Relaxed point defects in Mg2SeS3 (P21)

Each is one defect in a periodic cell, named by the atoms that it adds and removes. Nearby atoms may have rearranged, and its site needn't be the most stable one. Unless it was free, the lattice is the bulk crystal's, which may come from another functional.

One interstitial Se atom (Mg16S24Se9, charge -1, atomic moments summing to 0.6 μB), loosely relaxed in r2SCAN+rVV10:
49
Lattice="-6.1511 6.1748 -6.1771 -6.1511 -6.1748 -6.1771 -6.2036 6.1748 6.1865" pbc="T T T"
S -12.963 0.683 -10.272
S -9.721 0.677 -8.514
S -11.757 3.726 -8.311
Mg -12.212 0.082 -7.97
Mg -9.317 3.012 -7.68
Se -8.435 -0.634 -7.227
S -13 2.482 -7.173
S -11.044 -0.214 -5.874
S -5.627 5.609 -5.282
S -5.534 -0.567 -5.204
Se -9.928 2.378 -5.154
S -11.763 5.502 -5.244
Mg -15.52 6.162 -4.662
Mg -6.234 -2.985 -4.58
Mg -12.466 3.077 -4.604
Mg -6.277 3.155 -4.615
Mg -9.311 6.163 -4.552
Mg -9.057 -0.028 -4.51
S -8.656 -2.448 -3.983
S -6.724 0.648 -3.988
S -14.895 3.831 -4.043
S -8.612 3.826 -3.96
S -13.034 6.615 -4.021
S -13.342 1.023 -3.599
S -9.967 6.856 -2.271
S -9.932 0.671 -2.219
S -5.577 3.654 -2.197
S -3.867 0.64 -2.064
S -11.71 3.736 -2.1
S -11.814 9.894 -2.112
Mg -3.035 3.039 -1.704
Mg -12.366 0.112 -1.552
Mg -9.21 3.156 -1.6
Mg -12.212 6.217 -1.556
Mg -9.334 9.183 -1.642
Mg -6.192 -0.012 -1.517
S -6.799 2.426 -1.009
Se -8.686 -0.656 -0.929
Se -2.512 -0.651 -0.861
S -12.988 8.653 -0.9
S -12.938 2.607 -0.832
Se -8.507 5.69 -0.795
Se -3.76 2.482 0.832
Se -9.987 2.488 0.889
Se -10.007 8.669 0.888
Se -6.654 5.078 1.108
Mg -6.246 2.73 1.739
Mg -9.335 6.223 1.756
S -8.776 3.669 2.327

One interstitial Se atom (Mg16S24Se9, charge -3, atomic moments summing to 0.6 μB), loosely relaxed in r2SCAN+rVV10:
49
Lattice="-6.1511 6.1748 -6.1771 -6.1511 -6.1748 -6.1771 -6.2036 6.1748 6.1865" pbc="T T T"
S -11.677 3.727 -8.479
S -9.96 0.669 -8.409
Mg -9.299 3.098 -7.964
Mg -9.133 -2.87 -7.766
Mg -12.285 0.097 -7.727
Se -8.503 -0.428 -7.018
S -12.97 2.488 -7.029
S -6.332 -0.824 -5.39
Se -9.914 2.496 -5.336
S -11.694 -0.547 -5.241
S -5.592 5.44 -5.199
S -11.722 5.641 -5.218
Mg -6.302 -3.273 -4.644
Mg -6.26 3.036 -4.647
Mg -12.364 3.28 -4.565
Mg -9.233 6.069 -4.594
Mg -9.31 -0.074 -4.533
Mg -15.38 6.011 -4.465
S -6.94 0.545 -3.962
S -8.617 3.671 -3.957
S -6.798 6.679 -4.028
S -12.9 6.86 -3.983
S -12.621 0.791 -3.93
S -14.647 3.72 -3.863
S -8.7 -2.504 -3.833
S -9.77 6.714 -2.358
S -9.902 0.56 -2.179
S -5.558 3.679 -2.17
S -11.751 9.895 -2.136
S -11.685 3.788 -2.032
S -3.739 0.871 -1.937
Mg -6.105 -0.039 -1.581
Mg -12.251 0.001 -1.47
Mg -9.307 2.994 -1.532
Mg -9.279 9.104 -1.483
Mg -12.083 6.515 -1.391
S -12.984 2.478 -1.024
S -6.773 2.459 -0.966
Se -8.543 5.497 -0.957
S -13.167 8.802 -1.039
Se -8.604 -0.709 -0.872
Se -2.454 -0.565 -0.818
Se -10.528 8.078 0.439
Se -10.109 2.137 0.761
Se -3.732 2.482 0.887
Mg -6.229 3.096 1.496
Se -10.108 4.753 1.83
Mg -8.879 7.266 1.983
S -8.12 4.165 2.554

One interstitial Se atom (Mg16S24Se9, charge -5, atomic moments summing to 0.7 μB), loosely relaxed in r2SCAN+rVV10:
49
Lattice="-6.1511 6.1748 -6.1771 -6.1511 -6.1748 -6.1771 -6.2036 6.1748 6.1865" pbc="T T T"
Mg -9.401 2.819 -8.718
S -10.079 0.446 -8.362
Mg -9.115 -2.925 -7.73
Mg -12.375 0.176 -7.524
Se -8.471 -0.474 -6.945
S -13.344 2.209 -6.599
S -6.301 -0.763 -5.417
Se -9.895 2.486 -5.381
S -11.736 5.629 -5.232
S -11.646 -0.505 -5.113
S -5.707 5.371 -5.088
Mg -9.271 6.107 -4.591
Mg -6.169 -3.193 -4.537
Mg -9.299 -0.043 -4.485
Mg -6.448 3.038 -4.514
Mg -12.263 3.261 -4.524
Mg -15.496 5.913 -4.523
S -12.964 6.842 -4.044
S -6.953 0.547 -3.947
S -8.747 3.657 -3.86
S -6.852 6.707 -3.927
S -8.676 -2.511 -3.832
S -12.508 0.799 -3.719
S -14.536 3.823 -3.735
S -5.307 -2.207 -2.496
S -10.017 6.858 -2.459
S -11.834 9.883 -2.161
S -9.918 0.434 -2.098
S -3.644 0.887 -2.102
S -5.63 3.676 -2.099
S -11.638 3.743 -1.906
Mg -5.967 -0.085 -1.623
Mg -9.335 9.037 -1.493
Mg -9.349 2.756 -1.393
Mg -12.2 6.585 -1.446
S -13.364 8.798 -1.188
Se -8.537 5.169 -0.958
Se -8.531 -0.825 -0.874
Se -2.485 -0.55 -0.852
S -6.734 2.328 -0.931
S -12.95 2.441 -0.91
Se -10.713 8.304 0.499
Se -3.725 2.517 0.864
Se -10.011 2.072 0.984
Se -9.465 5.33 1.22
Mg -6.188 3.071 1.499
Mg -8.583 7.742 1.563
S -7.995 4.323 2.458
Mg -6.141 6.117 4.827

One interstitial S atom (Mg16S25Se8, charge +2), relaxed in r2SCAN+rVV10:
49
Lattice="-6.1511 6.1748 -6.1771 -6.1511 -6.1748 -6.1771 -6.2036 6.1748 6.1865" pbc="T T T"
S -11.744 -0.55 -11.423
S -9.841 0.652 -8.357
S -11.681 3.574 -8.336
Mg -9.21 3.041 -7.786
Mg -12.244 0.15 -7.723
S -12.948 2.475 -7.1
Se -8.598 -0.647 -7.044
Se -9.927 2.439 -5.275
S -5.551 -0.618 -5.16
S -11.739 5.447 -5.059
Mg -6.267 3.151 -4.744
Mg -6.206 -3.084 -4.622
Mg -12.455 3 -4.591
Mg -9.251 -0.05 -4.531
Mg -15.463 6.104 -4.534
Mg -9.272 6.198 -4.531
S -6.769 0.634 -4
S -14.811 3.69 -3.969
S -8.663 3.783 -4.03
S -6.793 6.805 -4.024
S -8.557 -2.431 -3.947
S -12.956 6.621 -3.896
S -5.413 3.963 -2.373
S -9.871 0.63 -2.168
S -3.782 0.637 -2.189
S -11.884 3.722 -2.159
S -9.922 6.811 -2.157
S -11.716 9.922 -2.002
Mg -6.127 -0.289 -1.699
Mg -9.55 3.136 -1.69
S -6.938 2.9 -1.593
Mg -3.035 3.014 -1.59
Mg -9.245 9.191 -1.616
Mg -12.302 0.063 -1.529
Mg -12.276 6.185 -1.407
Se -8.647 -0.702 -0.868
Se -2.496 -0.609 -0.877
S -12.975 2.465 -0.906
Se -8.6 5.557 -0.89
S -12.977 8.642 -0.937
S -6.44 1.698 -0.159
Se -9.89 2.434 0.879
Se -9.945 8.586 0.925
Se -3.786 2.534 0.956
S -5.596 5.567 0.966
Mg -9.294 6.108 1.667
Mg -6.166 3.257 1.864
S -8.627 3.718 2.194
S -6.82 6.755 2.181

One interstitial S atom (Mg16S25Se8, charge -2), loosely relaxed in r2SCAN+rVV10:
49
Lattice="-6.1511 6.1748 -6.1771 -6.1511 -6.1748 -6.1771 -6.2036 6.1748 6.1865" pbc="T T T"
S -12.966 0.688 -10.255
S -9.761 0.633 -8.463
S -11.764 3.728 -8.273
Mg -8.84 -3.395 -8.111
Mg -12.213 0.002 -7.952
Mg -9.313 2.982 -7.673
Se -8.472 -0.715 -7.215
S -13.033 2.475 -7.179
S -11.24 -0.13 -5.749
S -5.651 5.626 -5.301
S -5.48 -0.526 -5.185
S -11.788 5.51 -5.222
Se -9.966 2.393 -5.133
Mg -15.566 6.242 -4.671
Mg -9.091 -0.062 -4.589
Mg -12.507 3.103 -4.594
Mg -6.258 3.158 -4.604
Mg -6.209 -2.917 -4.504
Mg -9.321 6.177 -4.543
S -14.943 3.955 -4.154
S -8.673 -2.458 -3.996
S -6.741 0.648 -4.003
S -8.599 3.826 -3.969
S -13.036 6.669 -4.015
S -13.464 1.28 -3.405
S -9.936 0.675 -2.273
S -9.957 6.838 -2.252
S -5.54 3.619 -2.191
S -11.84 9.888 -2.154
S -3.924 0.544 -2.065
S -11.657 3.793 -2.023
Mg -9.371 9.179 -1.656
Mg -12.377 0.128 -1.598
Mg -9.2 3.145 -1.604
Mg -6.239 -0.036 -1.517
Mg -12.234 6.233 -1.521
S -6.808 2.385 -1.056
Se -8.728 -0.646 -0.939
S -12.994 8.657 -0.91
Se -2.529 -0.686 -0.843
Se -8.475 5.643 -0.768
S -12.794 2.659 -0.688
Se -3.709 2.472 0.746
Se -9.999 2.516 0.913
Se -10.005 8.664 0.875
S -6.705 5.012 1.072
Mg -6.231 2.769 1.561
Mg -9.127 6.188 1.78
S -8.717 3.621 2.343

One interstitial S atom (Mg16S25Se8, charge -4), loosely relaxed in r2SCAN+rVV10:
49
Lattice="-6.1511 6.1748 -6.1771 -6.1511 -6.1748 -6.1771 -6.2036 6.1748 6.1865" pbc="T T T"
S -11.416 -0.354 -11.252
S -12.884 0.683 -10.172
S -11.792 3.679 -8.443
S -10.259 0.534 -8.077
Mg -15.313 3.045 -7.851
Mg -9.362 3.191 -7.927
S -12.961 2.49 -7.166
Se -8.775 -0.715 -6.997
Se -8.026 4.958 -6.731
S -11.467 5.305 -5.624
S -5.761 -0.567 -5.322
Se -9.919 2.34 -5.298
Mg -6.509 3.582 -4.832
Mg -9.167 6.031 -4.779
Mg -6.277 -3.055 -4.709
Mg -12.374 3.116 -4.632
Mg -9.338 -0.095 -4.525
S -12.592 6.577 -4.398
Mg -15.174 6.339 -4.178
S -8.618 -2.475 -4.051
S -6.942 0.679 -4.121
S -14.588 3.882 -3.892
S -8.809 3.613 -3.827
S -13.918 7.964 -2.731
S -9.822 6.801 -2.461
S -3.874 0.805 -2.321
S -9.921 0.623 -2.16
S -5.775 3.784 -2.223
S -11.737 3.712 -2.112
S -11.479 9.913 -2.126
Mg -3.228 3.037 -1.785
Mg -12.41 6.238 -1.827
Mg -6.076 0.12 -1.721
Mg -12.289 0.02 -1.478
Mg -9.323 3.005 -1.507
Mg -6.358 6.093 -1.427
S -13.016 2.502 -0.972
S -6.849 2.501 -0.961
Se -8.56 -0.577 -0.865
Se -8.826 5.612 -0.844
S -11.981 8.504 -0.68
Se -3.781 2.426 0.836
Se -10.051 8.957 0.809
Se -9.962 2.54 0.961
S -5.681 5.498 1.071
Mg -9.661 6.5 1.587
Mg -6.412 3.022 1.751
S -8.817 4.193 1.942
S -6.862 6.792 2.226

One interstitial S atom (Mg16S25Se8, charge +1, atomic moments summing to 0.7 μB), relaxed in r2SCAN+rVV10:
49
Lattice="-6.1511 6.1748 -6.1771 -6.1511 -6.1748 -6.1771 -6.2036 6.1748 6.1865" pbc="T T T"
S -11.734 -0.542 -11.442
S -12.943 0.635 -10.212
S -9.846 0.658 -8.353
S -11.684 3.6 -8.331
Mg -9.212 3.048 -7.782
Mg -12.258 0.124 -7.733
S -12.94 2.472 -7.103
Se -8.609 -0.651 -7.037
Se -9.921 2.427 -5.282
S -5.548 -0.628 -5.181
S -11.736 5.431 -5.025
Mg -6.243 3.158 -4.729
Mg -6.204 -3.089 -4.618
Mg -12.447 3.016 -4.59
Mg -9.241 -0.051 -4.515
Mg -15.447 6.105 -4.529
Mg -9.288 6.196 -4.542
S -6.743 0.623 -3.995
S -14.813 3.691 -3.973
S -8.666 3.78 -4.042
S -8.546 -2.432 -3.941
S -12.963 6.623 -3.852
S -5.413 3.967 -2.388
S -9.879 0.644 -2.161
S -3.769 0.624 -2.195
S -11.877 3.708 -2.152
S -9.93 6.826 -2.161
S -11.721 9.919 -2.014
S -6.945 2.837 -1.677
Mg -9.527 3.153 -1.69
Mg -6.113 -0.246 -1.625
Mg -3.06 3.007 -1.597
Mg -9.246 9.199 -1.613
Mg -12.307 0.064 -1.534
Mg -12.286 6.176 -1.426
Se -8.65 -0.701 -0.868
Se -2.474 -0.618 -0.876
S -12.988 2.464 -0.899
Se -8.617 5.551 -0.895
S -12.976 8.649 -0.927
S -6.444 1.742 -0.144
Se -9.89 2.433 0.883
Se -9.938 8.587 0.909
Se -3.79 2.54 0.96
S -5.603 5.559 0.974
Mg -9.29 6.118 1.65
Mg -6.192 3.22 1.855
S -8.637 3.724 2.202
S -6.821 6.764 2.181

One interstitial S atom (Mg16S25Se8, charge -1, atomic moments summing to 0.6 μB), relaxed in r2SCAN+rVV10:
49
Lattice="-6.1511 6.1748 -6.1771 -6.1511 -6.1748 -6.1771 -6.2036 6.1748 6.1865" pbc="T T T"
S -12.966 0.673 -10.265
S -9.745 0.684 -8.497
S -11.759 3.733 -8.312
Mg -12.211 0.087 -7.951
Mg -9.312 3.032 -7.701
Se -8.45 -0.614 -7.211
S -12.983 2.482 -7.161
S -11.064 -0.376 -5.863
S -5.622 5.607 -5.277
S -5.537 -0.569 -5.207
Se -9.931 2.391 -5.176
S -11.767 5.516 -5.231
Mg -6.243 -2.991 -4.587
Mg -12.47 3.076 -4.588
Mg -6.275 3.146 -4.631
Mg -15.505 6.162 -4.642
Mg -9.082 -0.014 -4.5
Mg -9.315 6.161 -4.545
S -8.657 -2.448 -3.981
S -6.73 0.646 -3.995
S -14.889 3.82 -4.023
S -8.624 3.804 -3.966
S -13.017 6.665 -4.018
S -13.297 0.965 -3.645
S -9.933 0.671 -2.206
S -5.589 3.65 -2.218
S -9.938 6.838 -2.238
S -3.852 0.649 -2.076
S -11.723 3.74 -2.102
S -11.8 9.901 -2.125
Mg -3.063 3.055 -1.676
Mg -12.366 0.099 -1.559
Mg -9.22 3.147 -1.592
Mg -12.215 6.228 -1.557
Mg -9.325 9.188 -1.636
Mg -6.181 0.001 -1.517
S -6.8 2.438 -1.006
Se -8.675 -0.649 -0.92
Se -2.51 -0.642 -0.858
S -12.983 8.663 -0.919
S -12.951 2.597 -0.847
Se -8.496 5.671 -0.789
Se -9.99 2.487 0.896
Se -3.78 2.475 0.858
Se -9.997 8.665 0.893
S -6.618 5.1 1.062
Mg -6.305 2.828 1.693
Mg -9.309 6.208 1.749
S -8.773 3.685 2.315

One interstitial S atom (Mg16S25Se8, charge -3, atomic moments summing to 0.6 μB), loosely relaxed in r2SCAN+rVV10:
49
Lattice="-6.1511 6.1748 -6.1771 -6.1511 -6.1748 -6.1771 -6.2036 6.1748 6.1865" pbc="T T T"
S -11.582 -0.494 -11.286
S -12.945 0.66 -10.192
S -11.808 3.663 -8.461
S -10.25 0.479 -8.157
Mg -9.387 3.121 -7.97
Mg -15.36 3.066 -7.837
S -12.976 2.493 -7.17
Se -8.75 -0.692 -7.003
S -11.448 5.284 -5.608
Se -9.834 2.361 -5.353
S -5.726 -0.563 -5.311
Mg -6.28 -3.065 -4.717
Mg -9.183 6.072 -4.748
Mg -12.336 3.107 -4.649
Mg -9.334 -0.086 -4.532
Mg -6.253 3.303 -4.472
S -12.596 6.543 -4.39
Mg -15.188 6.319 -4.251
S -6.893 0.661 -4.074
S -8.624 -2.466 -4.034
S -8.671 3.67 -3.954
S -14.584 3.845 -3.899
S -13.923 7.943 -2.775
S -9.893 6.823 -2.411
S -3.853 0.805 -2.322
S -9.904 0.649 -2.175
S -11.731 3.741 -2.136
S -5.693 3.769 -2.07
S -11.548 9.965 -2.06
Mg -12.419 6.288 -1.776
Mg -6.083 0.054 -1.663
Mg -3.132 3.052 -1.706
Mg -9.292 3.042 -1.588
Mg -12.268 0.025 -1.476
Mg -6.352 6.128 -1.424
S -12.974 2.503 -0.99
Se -2.197 -0.873 -0.878
Se -8.58 -0.574 -0.859
S -6.843 2.456 -0.917
Se -8.81 5.607 -0.881
S -12.153 8.616 -0.599
Se -9.977 2.532 0.893
Se -3.814 2.452 0.872
Se -10.026 8.939 0.862
S -5.682 5.512 1.058
Mg -9.565 6.456 1.549
Mg -6.43 3.026 1.759
S -8.85 4.143 1.943
S -6.847 6.83 2.195

Mg in place of one Se atom (Mg17S24Se7, charge +2), relaxed in r2SCAN+rVV10:
48
Lattice="-6.1511 6.1748 -6.1771 -6.1511 -6.1748 -6.1771 -6.2036 6.1748 6.1865" pbc="T T T"
S -11.497 -0.306 -11.363
S -12.84 0.8 -10.171
S -9.858 0.613 -8.317
S -11.726 3.772 -8.27
Mg -9.22 3.049 -8.017
Mg -12.247 0.099 -7.669
S -12.938 2.555 -7.08
Se -8.531 -0.648 -7.044
Se -9.848 2.508 -5.361
S -5.614 -0.542 -5.204
S -11.697 5.585 -5.183
Mg -9.281 0.068 -4.57
Mg -12.314 3.103 -4.589
Mg -6.137 3.053 -4.648
Mg -9.228 6.246 -4.591
Mg -6.481 -2.76 -4.382
Mg -15.188 5.871 -4.251
S -8.48 3.852 -4.222
S -6.799 0.66 -3.969
S -12.892 6.805 -3.976
S -8.806 -2.314 -3.901
S -14.698 3.541 -3.868
S -3.688 0.661 -2.226
S -5.561 3.786 -2.2
S -9.855 6.883 -2.202
S -11.774 9.901 -2.2
S -11.59 3.772 -2.082
S -9.855 0.859 -1.952
Mg -8.965 3.286 -1.951
Mg -3.182 3.07 -1.553
Mg -6.051 0.072 -1.514
Mg -12.241 6.284 -1.53
Mg -9.297 9.273 -1.549
S -6.742 2.529 -1.011
S -12.98 8.716 -0.964
Se -2.438 -0.653 -0.932
Se -8.58 5.602 -0.903
Se -8.573 -0.556 -0.763
S -12.667 2.566 -0.732
Mg -10.5 1.852 0.291
Se -3.831 2.519 0.937
Se -9.879 8.564 0.942
S -5.596 5.57 0.999
Mg -6.451 3.141 1.534
Mg -9.314 5.943 1.643
S -9.079 3.298 1.747
S -6.837 6.796 2.157
Mg -6.192 6.161 4.54

Mg in place of one Se atom (Mg17S24Se7, charge -2), relaxed in r2SCAN+rVV10:
48
Lattice="-6.1511 6.1748 -6.1771 -6.1511 -6.1748 -6.1771 -6.2036 6.1748 6.1865" pbc="T T T"
Mg -9.88 -0.786 -9.649
S -10.357 1.49 -9.44
S -11.852 4 -8.224
Mg -9.205 3.178 -8.01
Mg -12.254 0.112 -7.94
Mg -9.189 -3.056 -7.717
Se -8.583 -0.612 -7.178
S -12.916 2.56 -7.146
Se -9.847 2.411 -5.419
S -5.738 5.608 -5.361
S -11.682 -0.455 -5.322
S -11.797 5.617 -5.194
S -5.498 -0.631 -5.138
Mg -9.154 -0.1 -4.699
Mg -12.265 3.123 -4.66
Mg -6.167 3.181 -4.598
Mg -9.411 6.152 -4.592
Mg -6.116 -3.188 -4.4
S -7.042 6.727 -4.173
S -12.876 0.725 -4.071
S -8.61 3.757 -4.138
S -6.753 0.636 -4.027
S -14.62 3.572 -4.019
S -8.573 -2.462 -3.947
S -12.857 6.793 -3.835
S -5.311 4.01 -2.398
S -9.896 0.618 -2.236
S -3.81 0.736 -2.171
S -9.947 6.826 -2.173
S -11.652 3.716 -2.098
S -11.688 9.935 -2.138
Mg -9.173 3.074 -1.851
Mg -12.312 0.063 -1.622
Mg -9.263 9.239 -1.6
Mg -6.318 0.223 -1.443
Mg -12.337 6.149 -1.404
S -12.947 8.711 -0.994
Se -2.498 -0.552 -0.911
Se -8.594 5.534 -0.949
S -12.774 2.477 -0.831
Se -8.82 -0.607 -0.69
S -7.245 2.35 -0.59
Se -3.783 2.514 0.924
Se -9.875 8.572 0.886
Mg -8.68 1.632 1.195
Mg -6.222 3.354 1.539
Mg -9.23 6.142 1.659
S -8.522 3.909 2.131

Mg in place of one Se atom (Mg17S24Se7, charge +1, atomic moments summing to 0.7 μB), relaxed in r2SCAN+rVV10:
48
Lattice="-6.1511 6.1748 -6.1771 -6.1511 -6.1748 -6.1771 -6.2036 6.1748 6.1865" pbc="T T T"
S -11.526 -0.34 -11.363
S -12.86 0.775 -10.169
S -9.854 0.6 -8.322
S -11.734 3.769 -8.264
Mg -9.223 3.061 -8.045
Mg -12.25 0.075 -7.678
Mg -15.398 3.188 -7.676
S -12.902 2.514 -7.07
Se -8.55 -0.64 -7.002
Se -14.689 5.586 -6.744
Se -9.842 2.539 -5.427
S -5.626 -0.531 -5.186
S -11.636 5.597 -5.122
Mg -12.303 3.107 -4.586
Mg -6.121 3.079 -4.639
Mg -9.203 6.264 -4.569
Mg -9.298 0.098 -4.499
Mg -6.388 -2.815 -4.415
S -8.471 3.862 -4.266
Mg -15.125 5.799 -4.202
S -8.744 -2.311 -3.904
S -6.795 0.677 -3.944
S -12.853 6.814 -3.934
S -14.682 3.469 -3.801
S -3.746 0.643 -2.211
S -10.024 1.014 -2.228
S -5.569 3.777 -2.182
S -9.846 6.938 -2.171
S -11.768 9.92 -2.211
S -11.677 3.867 -2.086
Mg -9.078 3.305 -2.03
Mg -12.324 0.035 -1.722
Mg -3.181 3.041 -1.51
Mg -12.247 6.32 -1.491
Mg -6.132 0.049 -1.45
Se -2.419 -0.632 -0.954
S -6.803 2.54 -1.024
S -12.976 8.744 -0.967
Se -8.599 5.588 -0.917
S -12.607 2.582 -0.705
Mg -10.306 1.62 0.153
Se -3.814 2.526 0.965
S -5.613 5.552 0.986
Se -9.874 8.558 0.963
Mg -6.469 3.134 1.523
Mg -9.346 5.925 1.635
S -9.103 3.263 1.721
S -6.896 6.785 2.088

Mg in place of one S atom (Mg17S23Se8, charge -2), loosely relaxed in r2SCAN+rVV10:
48
Lattice="-6.1511 6.1748 -6.1771 -6.1511 -6.1748 -6.1771 -6.2036 6.1748 6.1865" pbc="T T T"
S -11.74 -0.492 -11.379
Mg -11.988 2.567 -9.147
S -10.218 1.128 -8.473
Mg -8.866 2.96 -7.766
Mg -15.173 3.075 -7.693
Mg -12.235 0.036 -7.471
Se -8.392 -0.839 -6.879
S -12.942 2.344 -6.896
Mg -7.385 -2.589 -5.435
Se -9.83 2.453 -5.301
S -11.826 5.545 -5.261
S -5.419 -0.397 -5.224
S -11.63 -0.647 -5.099
Mg -12.429 3.078 -4.643
Mg -6.177 3.309 -4.603
Mg -9.413 6.201 -4.608
Mg -9.017 -0.057 -4.508
Mg -15.538 6.358 -4.345
S -6.631 0.923 -4.149
S -6.958 6.808 -4.1
S -8.622 3.801 -3.989
S -12.935 6.811 -4.001
S -12.887 0.556 -3.93
S -14.813 3.843 -3.905
S -7.557 -1.919 -3.194
S -11.724 3.657 -2.25
S -3.835 0.52 -2.22
S -9.852 0.636 -2.163
S -9.854 6.855 -2.164
S -11.595 9.877 -2.2
S -5.616 3.784 -2.114
Mg -6.354 0.059 -1.71
Mg -12.223 -0.083 -1.57
Mg -3.21 3.031 -1.595
Mg -9.302 3.062 -1.634
Mg -12.279 6.163 -1.504
S -12.904 2.314 -1.174
S -6.836 2.513 -0.976
Se -2.478 -0.669 -0.905
Se -8.639 5.496 -0.881
S -12.747 8.685 -0.922
Se -8.715 -0.481 -0.6
Se -3.674 2.452 0.883
Se -10.125 2.658 0.919
Se -9.923 8.72 0.969
Mg -6.113 3.051 1.496
Mg -9.207 6.198 1.633
S -8.594 3.755 2.151

Mg in place of one S atom (Mg17S23Se8, charge -4), relaxed in r2SCAN+rVV10:
48
Lattice="-6.1511 6.1748 -6.1771 -6.1511 -6.1748 -6.1771 -6.2036 6.1748 6.1865" pbc="T T T"
S -11.284 -0.431 -11.193
S -12.822 0.55 -10.152
S -12.009 3.639 -8.502
S -9.865 0.722 -8.112
Mg -12.247 0.112 -7.726
Mg -9.97 4.515 -7.524
S -13.054 2.472 -7.133
Se -8.599 -0.708 -6.951
Se -7.71 4.858 -6.653
S -11.372 5.34 -5.627
S -11.804 -0.492 -5.358
Se -9.772 2.305 -5.243
S -5.68 -0.865 -5.051
Mg -6.209 -3.276 -4.7
Mg -12.347 3.252 -4.672
Mg -9.159 5.898 -4.693
Mg -6.283 3.535 -4.537
Mg -9.368 -0.25 -4.435
S -8.525 -2.647 -4.097
S -12.98 0.715 -4.121
Mg -15.087 6.148 -4.104
S -6.954 0.392 -3.978
S -14.658 3.738 -4.011
S -8.665 3.57 -3.762
S -12.993 7.253 -3.341
S -9.811 6.663 -2.409
S -3.88 0.675 -2.326
S -9.74 0.735 -2.078
S -11.642 3.663 -2.082
S -5.564 3.776 -2.097
Mg -3.035 2.971 -1.821
Mg -12.136 0.049 -1.726
Mg -13.103 8.994 -1.69
Mg -9.396 9.182 -1.681
Mg -6.2 0.093 -1.572
Mg -9.236 3.069 -1.395
Mg -12.106 6.072 -1.348
S -12.907 2.399 -0.994
S -6.759 2.544 -0.898
Se -8.617 5.605 -0.849
Se -8.648 -0.664 -0.701
Se -11.093 8.292 0.129
Se -3.667 2.26 0.781
Se -9.782 2.445 1.111
Mg -6.184 3.164 1.532
Mg -9.575 6.454 1.544
S -8.666 4.007 2.257
S -5.2 4.106 3.533

Mg in place of one S atom (Mg17S23Se8, charge +1, atomic moments summing to 0.6 μB), relaxed in r2SCAN+rVV10:
48
Lattice="-6.1511 6.1748 -6.1771 -6.1511 -6.1748 -6.1771 -6.2036 6.1748 6.1865" pbc="T T T"
S -11.568 -0.533 -11.252
S -12.873 0.692 -10.165
S -9.918 0.583 -8.352
S -11.727 3.686 -8.323
Mg -9.341 2.925 -7.751
Mg -15.368 3.084 -7.847
Mg -12.301 0.018 -7.721
Se -8.61 -0.71 -7.103
S -12.949 2.489 -7.117
Se -8.4 5.349 -6.882
S -5.742 -0.612 -5.316
S -11.703 5.552 -5.273
Se -9.944 2.423 -5.237
Mg -6.267 3.135 -4.656
Mg -6.276 -3 -4.553
Mg -9.305 -0.049 -4.562
Mg -12.398 3.173 -4.633
Mg -15.331 6.106 -4.462
Mg -9.232 6.114 -4.537
S -12.963 0.635 -4.075
S -6.877 0.63 -4.083
S -12.913 6.755 -4.063
S -8.677 -2.439 -4.015
S -14.79 3.681 -4.015
S -8.632 3.698 -3.966
S -3.771 0.672 -2.449
S -11.844 9.868 -2.254
S -5.609 3.735 -2.212
S -9.914 6.85 -2.239
S -9.893 0.696 -2.121
S -11.691 3.705 -2.119
Mg -6.039 0.03 -1.663
Mg -3.138 2.96 -1.701
Mg -9.214 3.074 -1.634
Mg -12.317 6.18 -1.625
Mg -12.141 0.187 -1.195
S -6.777 2.439 -1.06
S -12.961 8.596 -1.005
Se -8.573 -0.588 -0.86
S -12.903 2.548 -0.86
Se -8.664 5.56 -0.917
Se -9.993 8.748 0.778
Se -3.746 2.401 0.853
S -5.611 5.523 0.948
Mg -6.299 2.955 1.366
Mg -9.635 6.231 1.395
Se -9.028 3.352 1.797
Mg -7.751 4.924 3.187

Se in place of one Mg atom (Mg15S24Se9, charge -2), relaxed in r2SCAN+rVV10:
48
Lattice="-6.1511 6.1748 -6.1771 -6.1511 -6.1748 -6.1771 -6.2036 6.1748 6.1865" pbc="T T T"
S -11.721 -0.554 -11.427
S -12.905 0.694 -10.239
S -9.525 0.667 -8.599
S -11.777 3.763 -8.344
Mg -9.25 3.02 -7.818
Se -8.387 -0.639 -7.211
S -13.184 2.921 -7.06
Se -11.417 0.246 -6.739
Se -10.115 2.165 -5.494
S -11.632 5.61 -5.272
S -5.565 -0.607 -5.232
Mg -15.401 6.089 -4.717
Mg -6.225 -3.073 -4.615
Mg -9.222 -0.027 -4.57
Mg -12.408 3.166 -4.645
Mg -6.299 3.181 -4.59
Mg -9.149 6.111 -4.523
S -6.788 0.633 -4.065
S -12.935 6.739 -4.082
S -8.652 -2.412 -4.037
S -14.819 3.726 -4.008
S -8.63 3.753 -4.036
S -3.742 0.66 -2.179
S -9.942 0.767 -2.204
S -5.519 3.597 -2.22
S -11.73 3.706 -2.198
S -9.877 6.839 -2.197
S -11.805 9.906 -2.187
Mg -3.106 3.075 -1.651
Mg -9.193 3.159 -1.709
Mg -9.376 9.257 -1.704
Mg -6.118 0.041 -1.582
Mg -12.197 6.209 -1.606
Mg -12.305 0.092 -1.468
Se -8.641 -0.664 -1.033
S -6.762 2.466 -0.983
Se -2.482 -0.672 -0.906
S -12.95 2.562 -0.931
Se -8.599 5.589 -0.861
S -12.939 8.667 -0.94
Se -9.925 2.459 0.84
Se -3.787 2.462 0.865
Se -9.976 8.652 0.861
S -5.746 5.545 1.379
Mg -6.339 3.005 1.537
Mg -9.356 6.149 1.602
S -8.686 3.737 2.183
S -7.02 6.864 2.397
